Relaxed structures from a DFT study of Fe on Si's site at the perfect screw dislocation in Si (Fd-3m)

They can include metastable forms and reference structures, such as a clean host or a free molecule. Learned potentials proposed many of the starting structures, and made any amorphous part.

The defect in the perfect supercell (FeSi575, charge +2, net moment 2 μB), relaxed in r2SCAN:
576
Lattice="20.0042 -18.8602 0 20.0042 18.8602 0 0 0 15.3993" pbc="T T T"
Si 20.005 -16.501 0
Si 22.229 -15.715 -0.001
Si 15.561 -13.355 0
Si 22.229 -13.357 -0.001
Si 17.785 -12.572 0
Si 24.454 -12.571 0
Si 11.114 -10.215 -0.001
Si 17.784 -10.214 -0.001
Si 24.449 -10.213 -0.001
Si 13.337 -9.431 0
Si 20.007 -9.428 0
Si 26.675 -9.419 0.013
Si 13.337 -7.072 -0.001
Si 20.008 -7.07 -0.001
Si 8.889 -6.289 0
Si 15.56 -6.287 -0.001
Si 22.232 -6.284 0
Si 8.89 -3.931 -0.001
Si 15.559 -3.929 -0.001
Si 22.226 -3.927 0
Si 28.883 -3.921 0.002
Si 35.564 -3.93 0.01
Si 4.445 -3.144 -0.001
Si 11.113 -3.147 -0.001
Si 17.782 -3.143 0
Si 24.448 -3.14 0.002
Si 31.104 -3.149 0.025
Si 4.445 -0.786 -0.001
Si 11.113 -0.788 -0.001
Si 17.782 -0.785 -0.001
Si 24.447 -0.783 0.001
Si 37.787 -0.784 0.002
Si 0.002 0.001 0
Si 6.668 -0.003 -0.001
Si 13.336 -0.006 -0.001
Si 20.004 0.001 0
Si 26.669 0.003 0.002
Si 33.344 0.001 0.006
Si 6.667 2.355 0
Si 13.337 2.353 -0.001
Si 20.005 2.358 -0.001
Si 26.67 2.36 0
Si 33.343 2.365 0.001
Si 8.89 3.135 -0.001
Si 22.226 3.144 0
Si 28.893 3.144 0.002
Si 35.567 3.145 0.001
Si 8.887 5.494 0.003
Si 22.227 5.502 -0.001
Si 28.895 5.503 0
Si 24.449 6.288 0
Si 31.118 6.286 0
Si 11.11 8.619 0.006
Si 24.448 8.645 0
Si 26.671 9.429 0
Si 20.002 11.789 0
Si 26.67 11.787 0
Si 22.225 12.575 0
Si 22.226 14.932 0
Si 17.784 15.717 0
Si 18.896 -15.713 1.925
Si 18.896 -13.356 1.925
Si 25.56 -13.361 1.925
Si 14.45 -12.572 1.925
Si 21.119 -12.571 1.925
Si 14.45 -10.214 1.924
Si 21.118 -10.214 1.924
Si 27.786 -10.22 1.928
Si 10.002 -9.431 1.925
Si 16.673 -9.429 1.925
Si 23.342 -9.427 1.926
Si 30.006 -9.423 1.923
Si 10.001 -7.073 1.925
Si 16.673 -7.071 1.924
Si 23.352 -7.07 1.919
Si 30.004 -7.066 1.931
Si 12.225 -6.288 1.925
Si 18.896 -6.285 1.925
Si 25.58 -6.282 1.919
Si 32.215 -6.279 1.886
Si 5.555 -3.93 1.924
Si 12.225 -3.93 1.924
Si 18.893 -3.927 1.924
Si 25.56 -3.926 1.926
Si 32.235 -3.922 1.937
Si 7.778 -3.146 1.924
Si 14.448 -3.146 1.924
Si 21.116 -3.142 1.925
Si 27.779 -3.139 1.932
Si 34.454 -3.137 1.929
Si 1.111 -0.785 1.925
Si 7.778 -0.788 1.924
Si 14.448 -0.787 1.924
Si 21.115 -0.784 1.925
Si 27.781 -0.782 1.926
Si 34.457 -0.78 1.931
Si 3.334 0 1.924
Si 10.001 -0.005 1.924
Si 16.669 0 1.924
Si 23.337 0.002 1.926
Si 30.003 -0.001 1.932
Si 36.678 0.005 1.926
Si 3.333 2.357 1.924
Si 10 2.353 1.925
Si 16.671 2.359 1.923
Si 23.337 2.359 1.925
Si 30.009 2.361 1.923
Si 36.678 2.362 1.927
Si 5.556 3.141 1.924
Si 12.223 3.135 1.923
Si 18.893 3.144 1.924
Si 25.559 3.145 1.926
Si 32.23 3.145 1.927
Si 12.223 5.494 1.928
Si 18.894 5.501 1.924
Si 25.56 5.502 1.925
Si 32.231 5.504 1.925
Si 7.779 6.283 1.926
Si 14.44 6.284 1.914
Si 21.116 6.288 1.924
Si 27.783 6.287 1.925
Si 21.114 8.645 1.924
Si 27.783 8.645 1.925
Si 16.671 9.44 1.916
Si 23.337 9.431 1.924
Si 16.639 11.794 1.912
Si 23.334 11.788 1.925
Si 18.873 12.577 1.913
Si 25.558 12.572 1.925
Si 18.892 14.933 1.926
Si 21.115 15.718 1.924
Si 14.455 8.648 1.955
Si 20.006 -16.5 3.85
Si 22.228 -15.716 3.849
Si 15.562 -13.355 3.85
Si 22.227 -13.359 3.85
Si 17.785 -12.571 3.85
Si 24.45 -12.574 3.85
Si 11.115 -10.215 3.849
Si 17.785 -10.213 3.849
Si 24.451 -10.217 3.849
Si 13.338 -9.43 3.85
Si 20.008 -9.428 3.849
Si 13.338 -7.072 3.849
Si 20.012 -7.071 3.847
Si 8.888 -6.289 3.85
Si 15.562 -6.287 3.85
Si 22.236 -6.285 3.846
Si 8.889 -3.931 3.849
Si 15.56 -3.929 3.849
Si 22.228 -3.928 3.849
Si 4.444 -3.145 3.849
Si 11.113 -3.147 3.849
Si 17.782 -3.142 3.85
Si 4.444 -0.787 3.849
Si 11.113 -0.789 3.849
Si 17.782 -0.784 3.849
Si 24.449 -0.785 3.85
Si 0.002 0.003 3.85
Si 6.667 -0.003 3.849
Si 13.335 -0.004 3.848
Si 6.666 2.354 3.849
Si 13.335 2.355 3.849
Si 20.004 2.359 3.849
Si 26.672 2.359 3.85
Si 8.889 3.138 3.849
Si 15.555 3.146 3.845
Si 15.558 5.508 3.847
Si 22.226 5.502 3.85
Si 28.897 5.501 3.848
Si 11.109 6.283 3.849
Si 17.779 6.29 3.846
Si 24.448 6.288 3.85
Si 11.108 8.64 3.848
Si 17.777 8.648 3.849
Si 24.447 8.645 3.85
Si 19.999 9.434 3.846
Si 13.335 11.797 3.834
Si 19.987 11.79 3.843
Si 15.552 12.581 3.847
Si 22.215 12.575 3.845
Si 22.224 14.931 3.849
Si 26.674 -9.429 3.851
Si 26.674 -7.072 3.851
Si 28.892 -6.283 3.855
Si 28.894 -3.927 3.853
Si 35.565 -3.922 3.853
Si 24.449 -3.142 3.851
Si 31.114 -3.14 3.857
Si 31.12 -0.782 3.853
Si 37.788 -0.781 3.851
Si 20.004 0.001 3.85
Si 26.67 0.002 3.852
Si 33.341 0.005 3.853
Si 33.343 2.362 3.851
Si 22.226 3.145 3.85
Si 28.894 3.142 3.851
Si 35.566 3.147 3.85
Si 8.888 5.496 3.85
Si 31.119 6.287 3.85
Si 13.322 9.443 3.857
Si 26.67 9.429 3.85
Si 26.668 11.786 3.851
Si 17.783 15.722 3.85
Si 18.895 -15.714 5.775
Si 18.895 -13.357 5.774
Si 25.559 -13.362 5.774
Si 14.45 -12.571 5.775
Si 21.118 -12.572 5.774
Si 14.451 -10.213 5.774
Si 21.119 -10.215 5.774
Si 27.782 -10.219 5.775
Si 10.002 -9.431 5.774
Si 16.674 -9.428 5.774
Si 23.341 -9.429 5.774
Si 30.001 -9.429 5.772
Si 10.002 -7.073 5.774
Si 16.677 -7.071 5.774
Si 23.341 -7.072 5.775
Si 30.006 -7.072 5.775
Si 12.225 -6.288 5.774
Si 18.901 -6.285 5.774
Si 25.561 -6.284 5.775
Si 32.223 -6.282 5.777
Si 5.554 -3.931 5.774
Si 12.225 -3.93 5.774
Si 18.895 -3.928 5.774
Si 25.561 -3.928 5.776
Si 32.231 -3.926 5.777
Si 7.777 -3.147 5.774
Si 14.448 -3.145 5.774
Si 21.117 -3.143 5.775
Si 27.781 -3.14 5.776
Si 34.451 -3.137 5.776
Si 1.112 -0.784 5.774
Si 7.777 -0.789 5.774
Si 14.447 -0.787 5.773
Si 21.116 -0.785 5.774
Si 27.783 -0.783 5.775
Si 34.455 -0.78 5.775
Si 3.334 0 5.774
Si 10 -0.005 5.773
Si 16.668 0.002 5.772
Si 23.338 0.001 5.775
Si 30.004 0.003 5.776
Si 36.677 0.005 5.775
Si 3.334 2.357 5.774
Si 10 2.353 5.773
Si 16.669 2.362 5.771
Si 23.338 2.358 5.774
Si 30.009 2.36 5.775
Si 36.677 2.362 5.775
Si 5.556 3.141 5.774
Si 12.222 3.139 5.772
Si 18.891 3.146 5.773
Si 25.56 3.144 5.775
Si 32.23 3.147 5.775
Si 12.223 5.497 5.772
Si 18.892 5.505 5.772
Si 25.561 5.501 5.774
Si 32.232 5.504 5.774
Si 7.777 6.284 5.774
Si 14.441 6.289 5.771
Si 21.113 6.29 5.773
Si 27.784 6.284 5.775
Si 14.449 8.648 5.775
Si 21.109 8.647 5.773
Si 27.784 8.643 5.774
Si 16.667 9.436 5.774
Si 23.333 9.432 5.774
Si 16.664 11.792 5.775
Si 23.324 11.788 5.774
Si 18.886 12.578 5.774
Si 25.552 12.572 5.774
Si 18.892 14.935 5.775
Si 21.115 15.719 5.774
Si 20.006 -16.5 7.699
Si 22.228 -15.716 7.699
Si 15.562 -13.355 7.699
Si 22.228 -13.359 7.699
Si 17.785 -12.57 7.699
Si 24.45 -12.573 7.698
Si 11.115 -10.215 7.699
Si 17.786 -10.213 7.7
Si 24.451 -10.216 7.699
Si 13.338 -9.43 7.699
Si 20.009 -9.427 7.7
Si 26.672 -9.429 7.699
Si 13.338 -7.072 7.698
Si 20.012 -7.07 7.702
Si 26.674 -7.072 7.699
Si 8.888 -6.289 7.698
Si 15.562 -6.287 7.698
Si 22.237 -6.285 7.704
Si 28.892 -6.282 7.694
Si 8.889 -3.931 7.698
Si 15.56 -3.929 7.698
Si 22.228 -3.928 7.7
Si 28.894 -3.926 7.7
Si 35.565 -3.923 7.698
Si 4.444 -3.144 7.699
Si 11.113 -3.147 7.698
Si 17.782 -3.142 7.698
Si 24.45 -3.142 7.7
Si 31.115 -3.141 7.698
Si 4.444 -0.787 7.699
Si 11.112 -0.789 7.698
Si 17.782 -0.784 7.697
Si 24.449 -0.785 7.7
Si 31.121 -0.783 7.699
Si 37.788 -0.782 7.699
Si 0.002 0.003 7.699
Si 6.667 -0.003 7.698
Si 13.335 -0.004 7.698
Si 20.004 0.001 7.698
Si 26.671 0 7.7
Si 33.341 0.005 7.698
Si 6.666 2.354 7.698
Si 13.335 2.354 7.696
Si 20.004 2.359 7.697
Si 26.672 2.358 7.7
Si 33.343 2.363 7.699
Si 8.889 3.138 7.697
Si 15.556 3.142 7.698
Si 22.226 3.145 7.698
Si 28.895 3.141 7.7
Si 35.566 3.148 7.699
Si 8.888 5.496 7.696
Si 15.56 5.502 7.692
Si 22.226 5.502 7.697
Si 28.897 5.501 7.701
Si 11.11 6.281 7.695
Si 17.78 6.289 7.699
Si 24.448 6.288 7.698
Si 31.119 6.287 7.699
Si 11.111 8.638 7.693
Si 17.779 8.647 7.697
Si 24.447 8.645 7.698
Si 13.326 9.437 7.698
Si 20 9.434 7.701
Si 26.67 9.429 7.698
Si 13.336 11.792 7.718
Si 19.988 11.79 7.705
Si 26.668 11.787 7.697
Si 15.552 12.58 7.704
Si 22.216 12.575 7.703
Si 22.224 14.932 7.699
Si 17.783 15.722 7.7
Si 18.897 -15.713 9.624
Si 18.896 -13.356 9.624
Si 25.56 -13.361 9.622
Si 14.45 -12.572 9.624
Si 21.119 -12.57 9.624
Si 14.45 -10.214 9.624
Si 21.12 -10.213 9.626
Si 27.784 -10.22 9.621
Si 10.002 -9.431 9.624
Si 16.673 -9.429 9.624
Si 23.345 -9.427 9.625
Si 30.002 -9.424 9.613
Si 10.001 -7.073 9.623
Si 16.673 -7.071 9.624
Si 23.353 -7.07 9.631
Si 30.002 -7.069 9.616
Si 12.225 -6.289 9.623
Si 18.896 -6.285 9.624
Si 25.582 -6.284 9.633
Si 5.555 -3.93 9.623
Si 12.225 -3.93 9.623
Si 18.893 -3.927 9.623
Si 25.561 -3.928 9.626
Si 32.236 -3.925 9.619
Si 7.778 -3.146 9.623
Si 14.448 -3.146 9.623
Si 21.116 -3.141 9.624
Si 27.782 -3.144 9.624
Si 34.454 -3.136 9.622
Si 1.111 -0.785 9.624
Si 7.778 -0.788 9.623
Si 14.448 -0.788 9.622
Si 21.115 -0.784 9.623
Si 27.782 -0.786 9.627
Si 34.456 -0.779 9.62
Si 3.335 0 9.624
Si 10.001 -0.005 9.623
Si 16.67 -0.001 9.622
Si 23.337 0.002 9.624
Si 30.003 -0.003 9.621
Si 36.678 0.005 9.623
Si 3.334 2.357 9.623
Si 10 2.353 9.622
Si 16.672 2.357 9.621
Si 23.337 2.359 9.623
Si 30.009 2.36 9.628
Si 36.678 2.362 9.623
Si 5.557 3.142 9.623
Si 12.223 3.134 9.622
Si 18.893 3.143 9.623
Si 25.559 3.145 9.624
Si 32.23 3.144 9.623
Si 12.224 5.493 9.616
Si 18.895 5.501 9.621
Si 25.56 5.503 9.623
Si 32.231 5.504 9.624
Si 7.779 6.283 9.62
Si 14.445 6.273 9.623
Si 21.116 6.288 9.623
Si 27.783 6.287 9.624
Si 14.462 8.632 9.597
Si 21.115 8.645 9.623
Si 27.783 8.645 9.623
Si 16.672 9.437 9.63
Si 23.337 9.432 9.623
Si 16.64 11.792 9.638
Si 23.335 11.788 9.623
Si 18.874 12.577 9.636
Si 25.559 12.573 9.623
Si 18.892 14.934 9.624
Si 21.116 15.718 9.625
Si 32.214 -6.282 9.665
Si 20.007 -16.5 11.549
Si 22.23 -15.714 11.549
Si 15.561 -13.356 11.549
Si 22.229 -13.357 11.549
Si 17.785 -12.572 11.549
Si 24.454 -12.571 11.548
Si 11.114 -10.215 11.549
Si 17.784 -10.213 11.549
Si 13.337 -9.431 11.549
Si 20.008 -9.427 11.549
Si 26.68 -9.422 11.543
Si 13.337 -7.072 11.548
Si 20.008 -7.07 11.549
Si 8.889 -6.289 11.548
Si 15.56 -6.287 11.549
Si 22.232 -6.283 11.55
Si 8.89 -3.931 11.548
Si 15.559 -3.929 11.548
Si 22.226 -3.926 11.549
Si 35.566 -3.924 11.542
Si 31.105 -3.153 11.533
Si 4.446 -3.143 11.549
Si 11.113 -3.147 11.548
Si 17.782 -3.143 11.548
Si 24.448 -3.14 11.549
Si 4.445 -0.785 11.548
Si 11.113 -0.789 11.547
Si 17.782 -0.785 11.548
Si 24.447 -0.783 11.549
Si 37.789 -0.782 11.547
Si 0.004 0.003 11.549
Si 6.669 -0.002 11.548
Si 13.336 -0.007 11.547
Si 20.004 0.001 11.548
Si 26.669 0.003 11.549
Si 33.344 0 11.545
Si 6.668 2.357 11.548
Si 13.338 2.351 11.545
Si 20.005 2.358 11.548
Si 26.67 2.361 11.549
Si 33.343 2.364 11.549
Si 8.892 3.138 11.548
Si 15.559 3.136 11.547
Si 22.226 3.145 11.549
Si 28.893 3.144 11.549
Si 35.567 3.145 11.549
Si 8.89 5.499 11.544
Si 15.565 5.495 11.544
Si 22.227 5.502 11.548
Si 28.895 5.503 11.549
Si 11.118 6.265 11.547
Si 17.785 6.284 11.547
Si 24.449 6.288 11.548
Si 31.118 6.286 11.549
Si 11.105 8.629 11.53
Si 17.786 8.641 11.548
Si 24.448 8.645 11.548
Si 13.343 9.418 11.537
Si 20.007 9.432 11.549
Si 26.671 9.43 11.549
Si 20.003 11.789 11.548
Si 26.67 11.787 11.548
Si 22.226 12.576 11.548
Si 22.227 14.933 11.549
Si 17.787 15.72 11.55
Si 24.453 -10.214 11.552
Si 26.701 -7.067 11.567
Si 28.949 -6.292 11.567
Si 28.887 -3.932 11.555
Si 31.121 -0.77 11.556
Si 13.293 11.794 11.618
Si 15.523 12.579 11.586
Si 18.896 -15.717 13.474
Si 18.894 -13.357 13.474
Si 25.562 -13.353 13.473
Si 14.449 -12.574 13.474
Si 21.119 -12.572 13.474
Si 14.449 -10.214 13.474
Si 21.117 -10.214 13.474
Si 27.755 -10.214 13.481
Si 10.002 -9.431 13.474
Si 16.673 -9.429 13.474
Si 23.342 -9.426 13.474
Si 10.001 -7.073 13.473
Si 16.672 -7.071 13.474
Si 23.343 -7.07 13.474
Si 30.122 -7.049 13.484
Si 12.225 -6.289 13.474
Si 18.896 -6.285 13.474
Si 25.569 -6.281 13.475
Si 5.555 -3.93 13.473
Si 12.225 -3.93 13.473
Si 18.893 -3.927 13.474
Si 25.557 -3.924 13.475
Si 32.227 -3.766 13.48
Si 34.473 -3.151 13.477
Si 7.779 -3.146 13.473
Si 14.448 -3.146 13.473
Si 21.115 -3.141 13.474
Si 27.779 -3.138 13.475
Si 1.113 -0.782 13.474
Si 7.778 -0.788 13.473
Si 14.448 -0.788 13.473
Si 21.115 -0.784 13.474
Si 27.777 -0.781 13.475
Si 34.448 -0.768 13.476
Si 3.337 0.003 13.474
Si 10.001 -0.006 13.473
Si 16.67 -0.002 13.473
Si 23.337 0.002 13.474
Si 30 0 13.475
Si 36.682 -0.001 13.475
Si 3.336 2.362 13.474
Si 10 2.352 13.473
Si 16.672 2.356 13.473
Si 23.337 2.359 13.474
Si 30.006 2.364 13.475
Si 36.673 2.362 13.475
Si 5.562 3.145 13.473
Si 12.225 3.127 13.471
Si 18.894 3.142 13.473
Si 25.559 3.146 13.474
Si 32.23 3.142 13.475
Si 12.227 5.484 13.47
Si 18.896 5.499 13.473
Si 25.56 5.503 13.474
Si 32.23 5.504 13.474
Si 7.79 6.283 13.473
Si 14.445 6.266 13.467
Si 21.117 6.287 13.473
Si 27.783 6.286 13.474
Si 14.468 8.63 13.472
Si 21.116 8.644 13.473
Si 27.783 8.645 13.474
Si 10.003 9.408 13.468
Si 16.682 9.437 13.471
Si 23.338 9.431 13.474
Fe 12.213 10.74 13.496
Si 16.678 11.792 13.474
Si 23.335 11.788 13.474
Si 18.899 12.579 13.474
Si 25.559 12.573 13.474
Si 18.895 14.935 13.474
Si 21.119 15.721 13.474
Si 13.271 11.809 15.311
Si 26.699 -7.064 15.384
Si 28.944 -6.278 15.387
Si 31.121 -0.767 15.396
Si 15.558 3.14 15.397
Si 15.563 5.501 15.396
Si 11.115 6.258 15.393
Si 17.785 6.286 15.397
Si 17.784 8.642 15.397
Si 13.341 9.407 15.397
Si 20.005 9.432 15.398
Si 15.516 12.569 15.363
